Relaxed structures from a DFT study of Ti on Si's site at the Si core of the Frank partial of vacancy type in SiC (P63mc)

They can include metastable forms and reference structures, such as a clean host or a free molecule. Learned potentials proposed many of the starting structures, and made any amorphous part.

The defect in the perfect supercell (C384Si383Ti), relaxed in r2SCAN:
768
Lattice="15.992 -20.1532 0 15.992 20.1532 0 0 0 12.3107" pbc="T T T"
Si 17.769 -17.63 -0.001
C 17.769 -15.736 0
Si 15.991 -15.114 -0.001
C 10.661 -13.227 0
C 15.992 -13.225 0
C 21.323 -13.226 0
Si 14.215 -12.595 0
Si 19.546 -12.595 0
C 8.885 -10.702 0
C 14.215 -10.701 0
C 19.546 -10.701 0
Si 10.662 -10.078 0
Si 15.992 -10.077 0
Si 21.323 -10.078 0
C 10.662 -8.189 0
C 15.992 -8.189 0
C 21.322 -8.189 0
Si 7.11 -7.56 -0.001
Si 12.439 -7.558 0
Si 17.769 -7.558 0
Si 23.099 -7.558 0
C 7.113 -5.665 -0.001
C 12.44 -5.663 0
C 17.769 -5.663 0
C 23.098 -5.664 0
Si 5.337 -5.042 -0.001
Si 10.664 -5.04 0
Si 15.992 -5.039 0
Si 21.322 -5.04 0
Si 26.651 -5.04 0
C 10.665 -3.151 0
C 15.992 -3.151 0
C 21.321 -3.151 0
C 26.648 -3.151 -0.001
Si 8.889 -2.52 -0.001
Si 14.216 -2.52 0
Si 19.545 -2.52 0
Si 24.873 -2.52 0
C 3.56 -0.623 -0.001
C 8.887 -0.625 0
C 14.216 -0.625 0
C 19.545 -0.625 0
C 24.874 -0.625 0
Si 5.336 0.001 -0.001
Si 10.663 -0.001 0
Si 15.992 -0.001 0
Si 21.322 -0.001 0
Si 26.651 -0.001 0
C 5.334 1.89 0
C 10.663 1.887 0
C 15.992 1.887 0
C 21.322 1.887 0
C 26.652 1.888 0
Si 7.11 2.52 0
Si 12.439 2.518 0
Si 17.769 2.518 0
Si 23.099 2.518 0
Si 28.429 2.52 0
C 7.109 4.414 0
C 12.439 4.413 0
C 17.769 4.413 0
C 23.099 4.413 0
C 28.43 4.414 0
Si 5.332 5.04 -0.001
Si 10.662 5.037 0
Si 15.992 5.036 0
Si 21.323 5.036 0
Si 26.653 5.037 0
C 10.661 6.925 0
C 15.992 6.924 0
C 21.323 6.925 0
Si 8.884 7.557 0
Si 14.215 7.555 0
Si 19.546 7.555 0
Si 24.876 7.557 0
C 14.215 9.45 0
C 19.546 9.45 0
C 8.884 9.451 0
Si 10.661 10.074 0
Si 15.992 10.073 0
Si 21.324 10.072 -0.001
C 10.66 11.963 0
C 15.991 11.961 -0.001
Si 12.437 12.593 0
Si 17.77 12.591 -0.001
C 12.436 14.489 0
C 17.769 14.487 -0.001
Si 15.102 -17.63 1.539
C 15.103 -15.736 1.539
Si 13.326 -15.114 1.539
Si 18.658 -15.114 1.539
C 13.326 -13.226 1.539
C 18.658 -13.226 1.539
Si 11.549 -12.596 1.539
Si 16.881 -12.595 1.539
C 11.55 -10.701 1.539
C 16.881 -10.701 1.539
C 22.211 -10.701 1.539
Si 7.997 -10.079 1.539
Si 13.327 -10.077 1.539
Si 18.657 -10.077 1.539
C 7.997 -8.19 1.539
C 13.327 -8.189 1.539
C 18.657 -8.189 1.539
C 23.987 -8.189 1.539
Si 9.774 -7.559 1.539
Si 15.104 -7.558 1.539
Si 20.434 -7.558 1.539
Si 25.764 -7.559 1.539
C 9.776 -5.664 1.539
C 15.104 -5.663 1.539
C 20.434 -5.663 1.539
C 25.763 -5.664 1.539
Si 8 -5.041 1.539
Si 13.328 -5.04 1.539
Si 18.657 -5.04 1.539
Si 23.987 -5.04 1.539
C 2.777 -3.187 1.539
C 8.002 -3.152 1.539
C 13.328 -3.151 1.539
C 18.657 -3.151 1.539
C 23.985 -3.151 1.539
C 29.313 -3.15 1.539
Si 6.227 -2.521 1.539
Si 11.552 -2.52 1.539
Si 16.881 -2.52 1.539
Si 22.209 -2.52 1.539
Si 27.536 -2.52 1.539
C 6.222 -0.625 1.539
C 11.551 -0.625 1.539
C 16.881 -0.625 1.539
C 22.21 -0.625 1.539
C 27.539 -0.625 1.539
C 0.888 -0.523 1.539
Si 2.679 0.016 1.539
Si 7.999 -0.001 1.539
Si 13.328 -0.002 1.539
Si 18.657 -0.001 1.539
Si 23.986 -0.001 1.539
Si 29.316 -0.001 1.539
C 2.675 1.902 1.539
C 7.998 1.888 1.539
C 13.327 1.887 1.539
C 18.657 1.887 1.539
C 23.987 1.888 1.539
C 29.318 1.888 1.539
Si 4.449 2.527 1.539
Si 9.774 2.519 1.539
Si 15.104 2.518 1.539
Si 20.434 2.518 1.539
Si 25.764 2.519 1.539
C 4.446 4.419 1.539
C 9.774 4.413 1.539
C 15.104 4.412 1.539
C 20.434 4.413 1.539
C 25.765 4.413 1.539
Si 7.997 5.038 1.539
Si 13.327 5.036 1.539
Si 18.657 5.036 1.539
Si 23.988 5.037 1.539
C 7.996 6.926 1.539
C 13.326 6.925 1.539
C 18.657 6.925 1.539
C 23.988 6.925 1.539
Si 6.219 7.558 1.539
Si 11.55 7.556 1.539
Si 16.881 7.555 1.539
Si 22.211 7.556 1.539
C 16.881 9.45 1.539
C 22.212 9.45 1.539
C 11.549 9.45 1.539
Si 7.996 10.075 1.539
Si 13.326 10.073 1.539
Si 18.658 10.073 1.539
C 13.325 11.962 1.539
C 18.659 11.962 1.539
Si 15.102 12.591 1.539
Si 20.441 12.586 1.539
C 15.101 14.486 1.539
C 20.448 14.474 1.539
Si 13.324 15.113 1.539
Si 18.673 15.097 1.539
Ti 16.882 17.633 1.538
Si 15.985 -20.137 3.089
C 15.987 -18.251 3.086
Si 17.769 -17.63 3.079
C 17.769 -15.736 3.078
Si 15.991 -15.114 3.078
C 10.661 -13.227 3.078
C 15.992 -13.225 3.078
C 21.323 -13.226 3.078
Si 14.215 -12.595 3.078
Si 19.546 -12.595 3.078
C 8.885 -10.702 3.078
C 14.215 -10.701 3.078
C 19.546 -10.701 3.078
Si 10.662 -10.078 3.078
Si 15.992 -10.077 3.078
Si 21.323 -10.078 3.078
C 10.662 -8.189 3.078
C 15.992 -8.189 3.078
C 21.322 -8.189 3.078
Si 7.11 -7.56 3.078
Si 12.439 -7.558 3.078
Si 17.769 -7.558 3.078
Si 23.099 -7.558 3.078
C 7.113 -5.665 3.079
C 12.44 -5.663 3.078
C 17.769 -5.663 3.078
C 23.098 -5.664 3.078
Si 5.337 -5.042 3.079
Si 10.664 -5.04 3.078
Si 15.992 -5.039 3.078
Si 21.322 -5.04 3.078
Si 26.651 -5.04 3.078
C 5.352 -3.152 3.087
C 10.665 -3.151 3.078
C 15.992 -3.151 3.078
C 21.321 -3.151 3.078
C 26.648 -3.151 3.078
Si 3.578 -2.521 3.086
Si 8.889 -2.52 3.079
Si 14.216 -2.52 3.078
Si 19.545 -2.52 3.078
Si 24.873 -2.52 3.078
C 3.56 -0.623 3.079
C 8.887 -0.625 3.078
C 14.216 -0.625 3.078
C 19.545 -0.625 3.078
C 24.874 -0.625 3.078
C 30.203 -0.623 3.081
Si 5.336 0.001 3.079
Si 10.663 -0.001 3.078
Si 15.992 -0.001 3.078
Si 21.322 -0.001 3.078
Si 26.651 -0.001 3.078
C 5.334 1.89 3.078
C 10.663 1.887 3.078
C 15.992 1.887 3.078
C 21.322 1.887 3.078
C 26.652 1.888 3.078
Si 7.11 2.52 3.078
Si 12.439 2.518 3.078
Si 17.769 2.518 3.078
Si 23.099 2.518 3.078
Si 28.429 2.52 3.078
C 7.109 4.414 3.078
C 12.439 4.413 3.078
C 17.769 4.413 3.078
C 23.099 4.413 3.078
C 28.43 4.414 3.078
Si 5.332 5.04 3.078
Si 10.662 5.037 3.078
Si 15.992 5.036 3.078
Si 21.323 5.037 3.078
Si 26.653 5.037 3.078
C 10.661 6.925 3.078
C 15.992 6.925 3.078
C 21.323 6.925 3.078
Si 8.884 7.557 3.078
Si 14.215 7.555 3.078
Si 19.546 7.555 3.078
Si 24.876 7.557 3.078
C 14.215 9.45 3.078
C 19.546 9.45 3.078
C 8.884 9.451 3.078
Si 10.661 10.074 3.078
Si 15.992 10.073 3.078
Si 21.324 10.072 3.079
C 10.66 11.963 3.078
C 15.991 11.961 3.079
C 21.325 11.96 3.08
Si 12.437 12.593 3.078
Si 17.77 12.591 3.079
C 12.436 14.489 3.078
C 17.769 14.487 3.078
Si 15.984 15.096 3.089
Si 14.195 17.633 3.091
C 15.936 16.966 3.169
Si 15.1 -17.626 4.621
C 15.101 -15.734 4.619
Si 13.325 -15.113 4.617
Si 18.658 -15.114 4.617
C 13.326 -13.225 4.617
C 18.658 -13.226 4.617
Si 11.549 -12.595 4.617
Si 16.881 -12.595 4.617
C 11.55 -10.701 4.617
C 16.881 -10.701 4.617
C 22.211 -10.701 4.617
Si 7.997 -10.079 4.617
Si 13.327 -10.077 4.617
Si 18.657 -10.077 4.617
C 7.998 -8.19 4.617
C 13.327 -8.189 4.617
C 18.657 -8.189 4.617
C 23.987 -8.189 4.617
Si 9.774 -7.559 4.617
Si 15.104 -7.558 4.617
Si 20.434 -7.558 4.617
Si 25.764 -7.559 4.617
C 9.776 -5.664 4.617
C 15.104 -5.663 4.617
C 20.433 -5.663 4.616
C 25.763 -5.664 4.617
Si 8 -5.04 4.617
Si 13.328 -5.04 4.617
Si 18.657 -5.04 4.616
Si 23.986 -5.04 4.617
C 8.005 -3.151 4.62
C 13.329 -3.151 4.617
C 18.657 -3.151 4.616
C 23.985 -3.151 4.617
C 29.299 -3.152 4.626
C 2.668 -3.149 4.618
Si 6.231 -2.52 4.622
Si 11.552 -2.52 4.617
Si 16.881 -2.52 4.616
Si 22.209 -2.52 4.617
Si 27.53 -2.52 4.621
C 0.887 -0.623 4.62
C 6.223 -0.624 4.618
C 11.551 -0.625 4.617
C 16.881 -0.625 4.617
C 22.209 -0.625 4.617
C 27.537 -0.624 4.618
Si 2.667 -0.001 4.617
Si 7.999 -0.001 4.617
Si 13.328 -0.002 4.617
Si 18.657 -0.001 4.617
Si 23.986 -0.001 4.617
Si 29.314 0.001 4.619
C 2.666 1.888 4.617
C 7.998 1.888 4.617
C 13.327 1.887 4.617
C 18.657 1.887 4.617
C 23.987 1.888 4.617
C 29.316 1.89 4.618
Si 4.443 2.52 4.616
Si 9.774 2.519 4.617
Si 15.104 2.518 4.617
Si 20.434 2.518 4.617
Si 25.764 2.519 4.617
C 4.442 4.414 4.616
C 9.774 4.413 4.617
C 15.104 4.413 4.617
C 20.434 4.413 4.617
C 25.764 4.413 4.617
Si 7.997 5.037 4.617
Si 13.327 5.036 4.617
Si 18.657 5.036 4.617
Si 23.988 5.037 4.617
C 7.996 6.926 4.617
C 13.326 6.925 4.617
C 18.657 6.925 4.617
C 23.988 6.925 4.617
Si 6.219 7.558 4.617
Si 11.549 7.555 4.617
Si 16.881 7.555 4.617
Si 22.211 7.556 4.617
C 11.548 9.45 4.617
C 16.881 9.45 4.617
C 22.212 9.45 4.617
Si 7.996 10.075 4.617
Si 13.325 10.072 4.617
Si 18.658 10.073 4.617
C 13.323 11.959 4.617
C 18.658 11.962 4.617
Si 15.1 12.585 4.621
Si 20.435 12.594 4.617
C 15.096 14.474 4.626
C 20.436 14.489 4.616
Si 13.322 15.111 4.62
Si 18.658 15.114 4.617
Si 16.877 17.633 4.636
C 15.99 -18.263 6.156
Si 17.768 -17.633 6.155
C 17.768 -15.738 6.155
Si 15.992 -15.113 6.156
C 10.661 -13.227 6.155
C 15.992 -13.225 6.156
C 21.323 -13.227 6.155
Si 14.215 -12.595 6.155
Si 19.546 -12.596 6.155
C 8.885 -10.702 6.156
C 14.215 -10.701 6.155
C 19.546 -10.701 6.155
Si 10.662 -10.078 6.155
Si 15.992 -10.077 6.155
Si 21.322 -10.078 6.155
C 10.662 -8.189 6.156
C 15.992 -8.189 6.155
C 21.322 -8.189 6.155
Si 7.109 -7.559 6.155
Si 12.439 -7.558 6.155
Si 17.769 -7.558 6.155
Si 23.099 -7.558 6.155
C 7.109 -5.664 6.155
C 12.44 -5.663 6.156
C 17.769 -5.663 6.155
C 23.098 -5.664 6.155
Si 5.332 -5.04 6.155
Si 10.664 -5.04 6.156
Si 15.993 -5.039 6.155
Si 21.321 -5.04 6.155
Si 26.649 -5.041 6.156
C 5.335 -3.151 6.156
C 10.666 -3.151 6.156
C 15.993 -3.151 6.155
C 21.32 -3.151 6.155
C 26.644 -3.152 6.158
Si 3.558 -2.52 6.157
Si 8.89 -2.52 6.157
Si 14.217 -2.52 6.155
Si 19.545 -2.52 6.155
Si 24.87 -2.52 6.157
C 3.556 -0.625 6.156
C 8.887 -0.625 6.156
C 14.216 -0.625 6.155
C 19.545 -0.625 6.155
C 24.873 -0.625 6.156
C 30.205 -0.625 6.156
Si -0.002 0.002 6.158
Si 5.333 -0.001 6.156
Si 10.664 -0.001 6.156
Si 15.992 -0.001 6.155
Si 21.321 -0.001 6.155
Si 26.65 -0.001 6.156
C 5.332 1.888 6.155
C 10.663 1.887 6.156
C 15.992 1.887 6.155
C 21.322 1.887 6.155
C 26.651 1.888 6.156
Si 7.109 2.519 6.155
Si 12.439 2.518 6.155
Si 17.769 2.518 6.155
Si 23.099 2.519 6.155
Si 28.428 2.52 6.156
C 7.108 4.413 6.155
C 12.439 4.413 6.155
C 17.769 4.412 6.155
C 23.099 4.413 6.155
C 28.429 4.415 6.156
Si 5.331 5.037 6.155
Si 10.662 5.037 6.155
Si 15.992 5.036 6.155
Si 21.322 5.037 6.155
Si 26.652 5.038 6.155
C 10.661 6.925 6.155
C 15.992 6.924 6.155
C 21.323 6.925 6.155
Si 8.884 7.556 6.155
Si 14.215 7.555 6.155
Si 19.546 7.556 6.155
Si 24.876 7.557 6.155
C 14.215 9.449 6.155
C 8.884 9.451 6.155
C 19.546 9.45 6.155
Si 10.66 10.074 6.155
Si 15.992 10.072 6.156
Si 21.323 10.075 6.155
C 10.659 11.962 6.155
C 15.993 11.959 6.157
C 21.323 11.964 6.155
Si 12.436 12.592 6.156
Si 17.769 12.593 6.155
C 12.433 14.487 6.157
C 17.768 14.489 6.155
Si 15.989 15.111 6.158
C 15.99 17.001 6.168
Si 14.21 17.633 6.158
Si 15.102 -17.632 7.694
C 15.103 -15.738 7.694
Si 13.326 -15.114 7.694
Si 18.657 -15.115 7.694
C 13.326 -13.226 7.694
C 18.658 -13.226 7.694
Si 11.55 -12.596 7.694
Si 16.881 -12.594 7.694
C 11.55 -10.701 7.694
C 16.881 -10.7 7.694
C 22.211 -10.702 7.694
Si 7.997 -10.078 7.694
Si 13.327 -10.077 7.694
Si 18.657 -10.077 7.694
C 7.997 -8.189 7.694
C 13.327 -8.189 7.694
C 18.657 -8.189 7.694
C 23.986 -8.19 7.694
Si 9.774 -7.558 7.694
Si 15.104 -7.558 7.694
Si 20.434 -7.558 7.694
Si 25.763 -7.559 7.694
C 9.775 -5.663 7.694
C 15.105 -5.663 7.694
C 20.433 -5.663 7.694
C 25.761 -5.665 7.694
Si 7.998 -5.04 7.694
Si 13.328 -5.04 7.694
Si 18.657 -5.04 7.694
Si 23.985 -5.04 7.694
C 2.667 -3.15 7.694
C 8 -3.151 7.694
C 13.329 -3.151 7.694
C 18.657 -3.151 7.694
C 23.982 -3.151 7.694
C 29.313 -3.153 7.694
Si 6.223 -2.52 7.694
Si 11.554 -2.52 7.694
Si 16.881 -2.52 7.694
Si 22.207 -2.52 7.694
Si 27.536 -2.52 7.694
C 0.889 -0.624 7.694
C 6.221 -0.625 7.694
C 11.552 -0.625 7.694
C 16.881 -0.625 7.694
C 22.209 -0.625 7.694
C 27.539 -0.625 7.694
Si 2.666 0 7.694
Si 7.998 -0.001 7.694
Si 13.328 -0.001 7.694
Si 18.657 -0.001 7.694
Si 23.985 -0.001 7.694
Si 29.316 -0.001 7.694
C 2.665 1.888 7.694
C 7.997 1.888 7.694
C 13.328 1.887 7.694
C 18.657 1.887 7.694
C 23.986 1.888 7.694
C 29.317 1.889 7.694
Si 4.443 2.519 7.694
Si 9.774 2.518 7.694
Si 15.104 2.518 7.694
Si 20.434 2.518 7.694
Si 25.763 2.519 7.694
C 4.442 4.414 7.694
C 9.773 4.413 7.694
C 15.104 4.412 7.694
C 20.434 4.413 7.694
C 25.764 4.414 7.694
Si 7.996 5.037 7.694
Si 13.327 5.036 7.694
Si 18.657 5.036 7.694
Si 23.987 5.037 7.694
C 7.996 6.926 7.694
C 13.327 6.924 7.694
C 18.658 6.924 7.694
C 23.988 6.926 7.694
Si 6.219 7.557 7.694
Si 11.55 7.556 7.694
Si 16.881 7.555 7.694
Si 22.211 7.556 7.694
C 16.881 9.448 7.694
C 11.549 9.45 7.694
C 22.212 9.451 7.694
Si 7.995 10.075 7.694
Si 13.326 10.073 7.694
Si 18.658 10.074 7.694
C 13.325 11.961 7.694
C 18.658 11.963 7.694
Si 15.102 12.591 7.694
Si 20.435 12.595 7.694
C 15.1 14.486 7.694
C 20.435 14.49 7.694
Si 13.323 15.111 7.694
Si 18.657 15.113 7.694
Si 16.881 17.634 7.694
C 15.99 -18.263 9.232
Si 17.768 -17.633 9.233
C 17.768 -15.738 9.233
Si 15.992 -15.113 9.232
C 10.661 -13.227 9.233
C 15.992 -13.225 9.233
C 21.323 -13.227 9.233
Si 14.215 -12.595 9.233
Si 19.546 -12.596 9.233
C 8.885 -10.702 9.233
C 14.215 -10.701 9.233
C 19.546 -10.701 9.233
Si 10.662 -10.078 9.233
Si 15.992 -10.077 9.233
Si 21.322 -10.078 9.233
C 10.662 -8.189 9.233
C 15.992 -8.189 9.233
C 21.322 -8.189 9.233
Si 7.109 -7.559 9.233
Si 12.439 -7.558 9.233
Si 17.769 -7.558 9.233
Si 23.099 -7.558 9.233
C 7.109 -5.664 9.233
C 12.44 -5.663 9.233
C 17.769 -5.663 9.233
C 23.098 -5.664 9.233
Si 5.332 -5.04 9.233
Si 10.664 -5.04 9.233
Si 15.993 -5.039 9.233
Si 21.321 -5.04 9.233
Si 26.649 -5.041 9.232
C 5.335 -3.151 9.232
C 10.666 -3.151 9.232
C 15.993 -3.151 9.233
C 21.32 -3.151 9.233
C 26.644 -3.152 9.23
Si 3.557 -2.52 9.231
Si 8.89 -2.52 9.232
Si 14.217 -2.52 9.233
Si 19.545 -2.52 9.233
Si 24.87 -2.52 9.232
C 3.556 -0.625 9.232
C 8.887 -0.625 9.232
C 14.216 -0.625 9.233
C 19.545 -0.625 9.233
C 24.873 -0.625 9.232
C 30.205 -0.625 9.232
Si -0.002 0.002 9.231
Si 5.333 -0.001 9.233
Si 10.664 -0.001 9.233
Si 15.992 -0.001 9.233
Si 21.321 -0.001 9.233
Si 26.65 -0.001 9.232
C 5.332 1.888 9.233
C 10.663 1.887 9.233
C 15.992 1.887 9.233
C 21.322 1.887 9.233
C 26.651 1.888 9.232
Si 7.109 2.519 9.233
Si 12.439 2.518 9.233
Si 17.769 2.518 9.233
Si 23.099 2.519 9.233
Si 28.428 2.52 9.232
C 7.108 4.413 9.233
C 12.439 4.413 9.233
C 17.769 4.412 9.233
C 23.099 4.413 9.233
C 28.429 4.415 9.233
Si 5.331 5.037 9.233
Si 10.662 5.037 9.233
Si 15.992 5.036 9.233
Si 21.322 5.037 9.233
Si 26.652 5.038 9.233
C 10.661 6.925 9.233
C 15.992 6.924 9.233
C 21.323 6.925 9.233
Si 8.884 7.556 9.233
Si 14.215 7.555 9.233
Si 19.546 7.556 9.233
Si 24.876 7.557 9.233
C 14.215 9.449 9.233
C 8.884 9.451 9.233
C 19.546 9.45 9.233
Si 10.66 10.074 9.233
Si 15.992 10.071 9.232
Si 21.323 10.075 9.233
C 10.659 11.962 9.233
C 15.993 11.959 9.231
C 21.323 11.963 9.233
Si 12.436 12.592 9.232
Si 17.769 12.593 9.233
C 12.433 14.487 9.231
C 17.768 14.489 9.233
Si 15.989 15.111 9.23
C 15.99 17.001 9.219
Si 14.21 17.632 9.23
Si 15.1 -17.626 10.767
C 15.101 -15.734 10.77
Si 13.325 -15.113 10.771
Si 18.658 -15.114 10.772
C 13.326 -13.225 10.772
C 18.658 -13.226 10.772
Si 11.549 -12.595 10.772
Si 16.881 -12.595 10.772
C 11.55 -10.701 10.772
C 16.881 -10.701 10.772
C 22.211 -10.701 10.772
Si 7.997 -10.079 10.771
Si 13.327 -10.077 10.772
Si 18.657 -10.077 10.772
C 7.998 -8.19 10.771
C 13.327 -8.189 10.772
C 18.657 -8.189 10.772
C 23.987 -8.189 10.772
Si 9.774 -7.559 10.772
Si 15.104 -7.558 10.772
Si 20.434 -7.558 10.772
Si 25.764 -7.559 10.772
C 9.776 -5.664 10.771
C 15.104 -5.663 10.772
C 20.433 -5.663 10.772
C 25.763 -5.664 10.772
Si 8 -5.04 10.771
Si 13.328 -5.04 10.772
Si 18.657 -5.04 10.772
Si 23.986 -5.04 10.772
C 8.005 -3.151 10.769
C 13.329 -3.151 10.772
C 18.657 -3.151 10.772
C 23.985 -3.151 10.772
C 29.299 -3.152 10.761
C 2.668 -3.15 10.77
Si 6.231 -2.52 10.767
Si 11.552 -2.52 10.772
Si 16.881 -2.52 10.772
Si 22.209 -2.52 10.772
Si 27.53 -2.52 10.767
C 0.887 -0.623 10.768
C 6.223 -0.624 10.77
C 11.551 -0.625 10.772
C 16.881 -0.625 10.772
C 22.209 -0.625 10.772
C 27.537 -0.624 10.77
Si 2.667 -0.001 10.771
Si 7.999 -0.001 10.771
Si 13.328 -0.001 10.772
Si 18.657 -0.001 10.772
Si 23.986 -0.001 10.772
Si 29.314 0.001 10.769
C 2.666 1.888 10.772
C 7.998 1.888 10.771
C 13.327 1.887 10.772
C 18.657 1.887 10.772
C 23.987 1.888 10.772
C 29.316 1.89 10.77
Si 4.443 2.519 10.772
Si 9.774 2.519 10.772
Si 15.104 2.518 10.772
Si 20.434 2.518 10.772
Si 25.764 2.519 10.772
C 4.442 4.414 10.772
C 9.774 4.413 10.772
C 15.104 4.413 10.772
C 20.434 4.413 10.772
C 25.764 4.413 10.772
Si 7.997 5.037 10.772
Si 13.327 5.036 10.772
Si 18.657 5.036 10.772
Si 23.988 5.037 10.772
C 7.996 6.926 10.772
C 13.326 6.925 10.772
C 18.657 6.925 10.772
C 23.988 6.925 10.772
Si 6.219 7.558 10.771
Si 11.549 7.555 10.772
Si 16.881 7.555 10.772
Si 22.211 7.556 10.771
C 11.548 9.45 10.772
C 16.881 9.449 10.772
C 22.212 9.45 10.771
Si 7.996 10.075 10.772
Si 13.325 10.072 10.772
Si 18.658 10.073 10.771
C 13.323 11.959 10.771
C 18.658 11.962 10.771
Si 15.1 12.585 10.768
Si 20.435 12.594 10.772
C 15.096 14.474 10.762
C 20.436 14.489 10.772
Si 13.321 15.111 10.768
Si 18.658 15.114 10.771
Si 16.877 17.633 10.752
C 15.935 16.966 12.217
Si 15.985 -20.137 12.3
C 15.987 -18.251 12.303
C 5.352 -3.152 12.301
Si 3.578 -2.521 12.303
C 30.203 -0.623 12.307
C 21.325 11.96 12.309
Si 15.984 15.096 12.298
Si 14.195 17.632 12.296
